Relaxed crystal structures

Hf2Zr (P6/mmm), no spin, relaxed in r2SCAN:
{"group": "P6/mmm", "cell": {"a": 5.003, "c": 3.12}, "sites": [["Zr", "1a", 0, 0, 0], ["Hf", "2d", "1/3", "2/3", 0.5]]}
